Relaxed structures: I41md NbAs(001) on Fm-3m NaCl(100)

13 cells of NbAs(001) on 10 of NaCl(100), with [320] along [01-2]; the film is strained by −0.3% and −0.3% in the plane and +0.4% along its normal. The learned potential PET-MAD placed the film on the substrate, for up to three pairs of terminations. DFT then relaxed up to 6 Å on each side of the interface, with the rest of the substrate held and the rest of the film rigid, and the same atoms of each slab alone.

The interface (52 As, 70 Cl, 70 Na and 52 Nb atoms), relaxed in r2SCAN+rVV10:
244
Lattice="3.9255 11.7764 0 -11.7764 3.9255 0 0 0 43.2" pbc="T T F"
Cl -1.96 1.96 7.075
Cl -9.811 5.886 7.075
Cl -5.885 5.886 7.075
Cl -1.96 5.886 7.075
Cl -9.811 9.811 7.075
Cl -5.885 9.811 7.075
Cl -1.96 9.811 7.075
Cl 1.965 9.811 7.075
Cl -5.885 13.737 7.075
Cl -1.96 13.737 7.075
Na -11.773 3.924 7.181
Na -7.848 3.924 7.181
Na -3.922 3.925 7.181
Na 0.003 3.925 7.181
Na -7.848 7.85 7.181
Na -3.922 7.85 7.181
Na 0.003 7.85 7.181
Na -7.848 11.775 7.181
Na -3.922 11.775 7.181
Na 0.003 11.775 7.181
Na -5.877 1.968 9.889
Na -1.952 1.968 9.889
Cl -11.774 3.925 9.92
Cl -7.848 3.925 9.92
Cl -3.923 3.925 9.92
Cl 0.002 3.925 9.92
Na -9.803 5.893 9.889
Na -5.877 5.893 9.889
Na -1.952 5.893 9.889
Cl -7.848 7.85 9.92
Cl -3.923 7.85 9.92
Cl 0.003 7.85 9.92
Na -9.803 9.819 9.889
Na -5.877 9.819 9.889
Na -1.952 9.819 9.889
Na 1.974 9.819 9.889
Cl -7.848 11.776 9.92
Cl -3.923 11.776 9.92
Cl 0.002 11.776 9.92
Na -5.877 13.744 9.889
Na 0 0 12.687
Cl -5.888 1.963 12.687
Cl -1.963 1.963 12.687
Na -7.851 3.925 12.687
Na -3.925 3.925 12.687
Na 0 3.925 12.687
Cl -9.814 5.888 12.687
Cl -5.888 5.888 12.687
Cl -1.963 5.888 12.687
Cl 1.963 5.888 12.687
Na -7.851 7.851 12.687
Na -3.925 7.851 12.687
Na 0 7.851 12.687
Cl -5.888 9.814 12.687
Cl -1.963 9.814 12.687
Cl 1.963 9.814 12.687
Na -7.851 11.776 12.687
Na -3.925 11.776 12.687
Na 0 11.776 12.687
Cl -5.888 13.739 12.687
Cl 0 0 15.463
Na -5.888 1.963 15.463
Na -1.963 1.963 15.463
Cl -7.851 3.925 15.463
Cl -3.925 3.925 15.463
Cl 0 3.925 15.463
Na -9.814 5.888 15.463
Na -5.888 5.888 15.463
Na -1.963 5.888 15.463
Na 1.963 5.888 15.463
Cl -7.851 7.851 15.463
Cl -3.925 7.851 15.463
Cl 0 7.851 15.463
Na -5.888 9.814 15.463
Na -1.963 9.814 15.463
Na 1.963 9.814 15.463
Cl -7.851 11.776 15.463
Cl -3.925 11.776 15.463
Cl 0 11.776 15.463
Na -5.888 13.739 15.463
Na 0 0 18.238
Cl -5.888 1.963 18.238
Cl -1.963 1.963 18.238
Na -7.851 3.925 18.238
Na -3.925 3.925 18.238
Na 0 3.925 18.238
Cl -9.814 5.888 18.238
Cl -5.888 5.888 18.238
Cl -1.963 5.888 18.238
Cl 1.963 5.888 18.238
Na -7.851 7.851 18.238
Na -3.925 7.851 18.238
Na 0 7.851 18.238
Cl -5.888 9.814 18.238
Cl -1.963 9.814 18.238
Cl 1.963 9.814 18.238
Na -7.851 11.776 18.238
Na -3.925 11.776 18.238
Na 0 11.776 18.238
Cl -5.888 13.739 18.238
Na -9.796 5.892 20.911
Na -5.886 1.968 21.019
Na -1.951 1.953 21.04
Cl -7.808 3.897 21.003
Cl -0.054 3.926 20.979
Cl -0.004 7.845 21.04
Cl -7.835 7.87 20.955
Na -9.817 9.772 21.045
Na -1.952 9.825 20.997
Na 1.96 9.824 21.012
Cl -7.87 11.805 21.019
Cl -3.942 11.77 21.043
Cl -0.002 11.794 21.028
Cl -7.853 15.675 20.997
Cl -3.925 3.962 21.062
Na -5.915 5.934 21.098
Na -1.949 5.889 21.058
Cl -3.901 7.859 21.056
Na -5.931 9.818 21.065
Na -5.879 13.752 21.076
Cl -9.724 5.843 23.492
Na -0.016 3.8 23.739
Cl -5.922 1.997 23.828
Na -7.84 3.935 23.792
Na -3.977 3.921 23.781
Na -11.739 4.011 23.765
Cl 1.868 5.68 23.81
Na -7.942 7.854 23.775
Na -3.753 7.87 23.789
Na 0.123 7.911 23.783
Cl -1.876 9.851 23.79
Cl 2.004 9.883 23.823
Na -3.921 11.626 23.78
Na -7.955 11.836 23.767
Na -0.022 11.83 23.8
Cl -1.943 1.91 23.894
Cl -6.151 9.9 23.873
Cl -5.942 6.196 24.022
Cl -5.811 13.732 24.142
Cl -1.882 5.842 24.211
Nb -2.496 9.637 26.448
Nb -0.959 2.195 26.516
Nb -5.687 2.806 26.463
Nb -10.103 8.178 26.505
Nb 2.233 9.06 26.48
Nb -7.191 10.329 26.546
Nb -3.077 4.912 26.605
Nb -7.902 5.451 26.647
Nb -5.158 7.601 26.572
Nb -6.492 15.067 26.573
Nb -0.317 6.933 26.697
Nb -4.732 12.464 26.683
Nb 0.303 11.826 26.968
As 2.821 11.474 27.214
As -2.242 12.123 27.205
As -10.335 5.76 27.343
As 2.141 6.653 27.35
As -7.628 7.921 27.281
As -0.121 9.356 27.343
As -3.338 2.536 27.366
As -8.06 3.039 27.427
As -0.671 4.53 27.422
As -5.479 5.177 27.407
As -2.766 7.314 27.415
As -4.831 9.993 27.39
As -7.144 12.738 27.408
Nb 0.1 0.775 29.323
Nb -8.944 6.827 29.323
Nb -6.242 8.944 29.333
Nb 1.303 10.471 29.317
Nb -3.51 11.084 29.328
Nb -0.796 13.159 29.324
Nb -2.009 3.513 29.388
Nb -6.83 4.132 29.393
Nb 0.713 5.621 29.358
Nb -4.114 6.236 29.381
Nb -1.404 8.335 29.379
Nb -8.361 11.648 29.382
Nb -5.629 13.769 29.352
As -2.305 1.086 30.335
As 0.419 3.196 30.328
As -4.421 3.808 30.337
As -9.264 4.415 30.328
As -6.538 6.551 30.337
As 1.011 8.043 30.326
As -3.825 8.661 30.334
As -8.652 9.23 30.331
As -1.107 10.761 30.333
As -5.93 11.357 30.329
As -3.209 13.475 30.331
As -8.053 14.081 30.324
As -1.699 5.926 30.35
Nb -3.366 2.454 32.299
Nb -8.197 3.058 32.299
Nb -0.648 4.568 32.299
Nb -5.479 5.172 32.299
Nb -10.311 5.775 32.299
Nb 2.07 6.681 32.299
Nb -2.762 7.285 32.299
Nb -7.593 7.889 32.299
Nb -0.044 9.399 32.299
Nb -4.875 10.003 32.299
Nb 2.674 11.513 32.299
Nb -2.158 12.117 32.299
Nb -6.989 12.72 32.299
As -0.949 2.152 33.277
As -5.781 2.756 33.277
As -3.063 4.869 33.277
As -7.894 5.473 33.277
As -0.345 6.983 33.277
As -5.177 7.587 33.277
As -10.008 8.191 33.277
As 2.372 9.097 33.277
As -2.459 9.701 33.277
As -7.291 10.305 33.277
As 0.258 11.814 33.277
As -4.573 12.418 33.277
As -6.687 15.136 33.277
Nb -2.309 1.103 35.278
Nb 0.409 3.217 35.278
Nb -4.422 3.821 35.278
Nb -9.254 4.425 35.278
Nb -1.705 5.935 35.278
Nb -6.536 6.538 35.278
Nb 1.013 8.048 35.278
Nb -3.818 8.652 35.278
Nb -8.65 9.256 35.278
Nb -1.101 10.766 35.278
Nb -5.932 11.37 35.278
Nb -3.215 13.484 35.278
Nb -8.046 14.088 35.278
As 0.104 0.799 36.211
As -2.009 3.517 36.211
As -6.841 4.121 36.211
As 0.708 5.63 36.211
As -4.123 6.234 36.211
As -8.954 6.838 36.211
As -1.406 8.348 36.211
As -6.237 8.952 36.211
As 1.312 10.462 36.211
As -3.519 11.066 36.211
As -8.351 11.669 36.211
As -0.802 13.179 36.211
As -5.633 13.783 36.211

The strained slab of I41md NbAs(001) alone (52 As and 52 Nb atoms), relaxed in r2SCAN+rVV10:
104
Lattice="3.9255 11.7764 0 -11.7764 3.9255 0 0 0 23.04" pbc="T T F"
Nb -5.694 2.666 6.625
Nb -2.96 4.731 6.645
Nb -10.099 8.312 6.62
Nb -7.343 10.358 6.608
Nb -4.531 12.396 6.605
Nb -1.063 2.297 6.652
Nb -0.238 6.899 6.726
Nb 0.156 11.929 6.719
Nb 2.446 9.057 6.831
Nb -2.532 9.748 6.848
Nb -7.895 5.482 6.933
Nb -5.206 7.618 6.92
Nb -6.654 15.127 6.916
As -2.711 7.229 7.309
As -0.041 9.414 7.305
As 2.625 11.575 7.318
As -5.41 5.102 7.388
As -10.383 5.869 7.375
As -7.675 7.979 7.449
As -8.116 2.989 7.463
As -4.953 10.082 7.528
As -6.916 12.668 7.537
As -0.634 4.578 7.642
As 2.113 6.666 7.615
As -2.202 12.153 7.604
As -3.385 2.464 7.651
Nb 0.105 0.802 9.421
Nb -4.121 6.24 9.425
Nb -1.406 8.354 9.393
Nb 1.316 10.465 9.398
Nb -6.828 4.127 9.461
Nb -8.962 6.841 9.455
Nb -6.25 8.958 9.489
Nb -3.528 11.068 9.527
Nb -8.337 11.678 9.532
Nb -5.617 13.787 9.494
Nb -2.006 3.521 9.559
Nb 0.714 5.637 9.553
Nb -0.807 13.18 9.553
As -2.297 1.078 10.462
As 0.418 3.198 10.471
As -4.431 3.844 10.473
As -9.256 4.433 10.457
As -1.719 5.965 10.462
As -6.536 6.537 10.457
As 1.001 8.077 10.457
As -3.814 8.638 10.454
As -8.646 9.246 10.479
As -1.092 10.741 10.457
As -5.932 11.371 10.481
As -3.221 13.497 10.48
As -8.052 14.107 10.456
Nb -3.366 2.465 12.429
Nb -8.197 3.068 12.429
Nb -0.648 4.578 12.429
Nb -5.48 5.182 12.429
Nb -10.311 5.786 12.429
Nb 2.069 6.692 12.429
Nb -2.762 7.296 12.429
Nb -7.593 7.9 12.429
Nb -0.044 9.41 12.429
Nb -4.876 10.014 12.429
Nb 2.673 11.523 12.429
Nb -2.158 12.127 12.429
Nb -6.989 12.731 12.429
As -0.95 2.163 13.408
As -5.781 2.766 13.408
As -3.063 4.88 13.408
As -7.895 5.484 13.408
As -0.346 6.994 13.408
As -5.177 7.598 13.408
As -10.008 8.202 13.408
As 2.372 9.107 13.408
As -2.46 9.711 13.408
As -7.291 10.315 13.408
As 0.258 11.825 13.408
As -4.573 12.429 13.408
As -6.687 15.147 13.408
Nb -2.309 1.114 15.408
Nb 0.409 3.228 15.408
Nb -4.423 3.832 15.408
Nb -9.254 4.436 15.408
Nb -1.705 5.945 15.408
Nb -6.536 6.549 15.408
Nb 1.013 8.059 15.408
Nb -3.819 8.663 15.408
Nb -8.65 9.267 15.408
Nb -1.101 10.777 15.408
Nb -5.933 11.381 15.408
Nb -3.215 13.494 15.408
Nb -8.046 14.098 15.408
As 0.104 0.81 16.341
As -2.01 3.527 16.341
As -6.841 4.131 16.341
As 0.708 5.641 16.341
As -4.123 6.245 16.341
As -8.955 6.849 16.341
As -1.406 8.359 16.341
As -6.237 8.963 16.341
As 1.312 10.472 16.341
As -3.52 11.076 16.341
As -8.351 11.68 16.341
As -0.802 13.19 16.341
As -5.633 13.794 16.341
